Relaxed surfaces of Sb3Se2 (C2/m)

Miller indices refer to the conventional cell with roughly a = 7.1 Å, b = 4.1 Å, c = 10.0 Å, beta = 107.2°. A slab's termination, or an adsorbate's site, needn't be the most stable one. Unless it was free, the lattice is the bulk crystal's, which may come from another functional.

A (001) slab (6 Sb and 4 Se atoms), relaxed in r2SCAN+rVV10 with the first 4 atoms held:
10
Lattice="4.1193 0 0 -2.0552 3.57 0 0 0 30.9695" pbc="T T F"
Sb 1.67 1.416 12.711
Sb 3.763 0.206 14.329
Se -0.726 2.801 16.641
Sb 1.314 1.622 18.27
Se 2.238 1.088 7.325
Sb -1.978 3.525 8.84
Se 0.1 2.324 10.569
Se 3.321 0.461 19.86
Sb -0.955 2.934 22.266
Sb 1.11 1.74 23.862

A (10-1) slab (30 Sb and 20 Se atoms), relaxed in r2SCAN+rVV10:
50
Lattice="8.2474 0 0 0 10.267 0 0 0 30.7801" pbc="T T F"
Sb 0.001 9.658 7.35
Sb 1.954 6.143 7.76
Sb 6.204 6.182 7.782
Se 0.068 1.794 8.365
Se 2.067 8.646 8.604
Se 6.154 8.694 8.644
Se 4.037 2.737 8.764
Sb 8.199 5.084 9.524
Sb 4.065 5.234 9.523
Sb 2.109 1.342 10.298
Sb 6.193 1.173 10.538
Sb 8.244 7.521 11.139
Sb 4.12 7.807 11.26
Se 1.979 3.439 11.887
Se 8.235 0.137 11.969
Se 6.225 3.428 11.971
Se 4.166 0.089 12.093
Sb 2.073 6.627 12.906
Sb 6.171 6.658 12.908
Sb 0.03 2.557 13.659
Sb 4.202 2.551 14.006
Sb 2.026 8.983 14.55
Sb 6.222 9.049 14.512
Se 0.029 4.951 15.015
Se 4.098 4.966 15.064
Se 2.088 1.793 15.716
Se 6.157 1.808 15.765
Sb 4.16 8.042 16.23
Sb 8.211 7.976 16.268
Sb 1.984 4.207 16.775
Sb 6.156 4.202 17.121
Sb 0.014 0.1 17.872
Sb 4.112 0.132 17.875
Se 2.019 6.669 18.687
Se 8.207 3.331 18.809
Se 6.198 6.621 18.811
Se 4.207 3.32 18.893
Sb 2.065 9.219 19.52
Sb 6.189 9.505 19.641
Sb 8.24 5.585 20.242
Sb 4.077 5.417 20.482
Sb 2.121 1.525 21.257
Sb 6.234 1.674 21.256
Se 2.149 4.022 22.016
Se 0.031 8.332 22.136
Se 4.118 8.379 22.176
Se 6.118 4.964 22.415
Sb 4.231 0.616 23.02
Sb 8.229 0.576 22.998
Sb 6.184 7.367 23.43

A (100) slab (15 Sb and 10 Se atoms), relaxed in r2SCAN+rVV10:
25
Lattice="4.1237 0 0 0 10.0383 0 0 0 30.5906" pbc="T T F"
Sb 0 3.334 6.988
Se 2.062 1.648 7.28
Sb 0 9.391 8.633
Se 2.062 7.664 8.847
Sb 0 4.719 9.531
Sb 2.062 2.996 10.522
Se 0 0.314 11.033
Sb 2.062 8.439 11.987
Se 0 6.641 12.648
Sb 2.062 4.09 13.164
Sb 0 2.262 13.945
Se 2.062 9.565 14.42
Sb 0 7.736 15.295
Se 2.062 5.906 16.17
Sb 0 3.171 16.645
Sb 2.062 1.344 17.427
Se 0 8.831 17.943
Sb 2.062 7.033 18.604
Se 0 5.119 19.557
Sb 2.062 2.437 20.068
Sb 0 0.715 21.059
Se 2.062 7.808 21.744
Sb 0 6.081 21.957
Se 2.062 3.785 23.311
Sb 0 2.099 23.603

A (111) slab (30 Sb and 20 Se atoms), relaxed in r2SCAN+rVV10:
50
Lattice="8.2386 0 0 0.7414 10.827 0 0 0 29.9435" pbc="T T F"
Sb 1.157 10.627 7.103
Sb 2.441 3.227 7.427
Sb 6.685 3.115 7.513
Se 1.238 8.23 7.948
Se 2.545 0.757 8.315
Se 4.9 7.993 8.509
Se 6.688 0.732 8.609
Sb 4.566 4.299 9.069
Sb 0.445 4.427 9.14
Sb 2.998 8.739 10.066
Sb 6.807 8.614 10.251
Sb 0.519 2.15 10.851
Sb 4.52 2.144 10.928
Se 2.795 6.507 11.5
Se 6.792 6.343 11.657
Se 5.103 9.785 11.843
Se 8.91 9.974 12.296
Sb 6.657 3.035 12.552
Sb 2.465 3.224 12.654
Sb 4.846 7.304 13.352
Sb 0.759 7.485 13.538
Sb 6.641 0.491 13.956
Sb 2.485 0.739 14.131
Se 0.818 4.769 14.712
Se 4.863 4.856 14.688
Se 2.746 8.325 15.232
Se 6.94 8.238 15.256
Sb 0.338 1.528 15.812
Sb 4.421 1.776 15.988
Sb 2.806 5.609 16.406
Sb 6.957 5.79 16.592
Sb 1.1 9.87 17.289
Sb 5.147 10.059 17.392
Se 2.893 3.12 17.647
Se 6.7 3.309 18.101
Se 5.011 6.751 18.287
Se 0.769 6.587 18.444
Sb 6.542 0.123 19.016
Sb 2.304 0.117 19.092
Sb 4.996 4.48 19.692
Sb 0.567 4.355 19.877
Sb 3.119 8.667 20.803
Sb 7.237 8.795 20.874
Se 4.374 1.535 21.334
Se 6.903 5.101 21.435
Se 0.278 1.51 21.628
Se 2.327 4.864 21.996
Sb 5.118 9.979 22.431
Sb 1.123 9.867 22.517
Sb 2.408 2.467 22.84

A (201) slab (15 Sb and 10 Se atoms), relaxed in r2SCAN+rVV10 with the first 5 atoms held:
25
Lattice="4.1237 0 0 -2.0619 11.6875 0 0 0 25.9455" pbc="T T F"
Se 2.062 2.03 12.938
Sb 0 0 12.973
Sb 0 4.852 12.969
Sb 2.062 6.836 12.977
Se 0 9.658 13.008
Sb 0 9.416 7.092
Se 2.062 2.402 7.311
Sb 0 4.454 7.279
Sb 2.062 11.394 7.255
Se 2.062 6.391 7.374
Se 0 0.169 9.915
Sb 0 9.112 9.945
Sb 2.062 2.253 9.968
Se 0 4.311 9.968
Sb 2.062 7.097 9.975
Sb 2.062 2.575 16
Sb 0 4.591 15.971
Se 2.062 7.376 15.977
Sb 0 9.435 15.977
Se 2.062 11.519 16.03
Se 0 5.297 18.572
Se 0 9.285 18.635
Sb 0 0.294 18.691
Sb 2.062 7.234 18.666
Sb 2.062 2.272 18.853
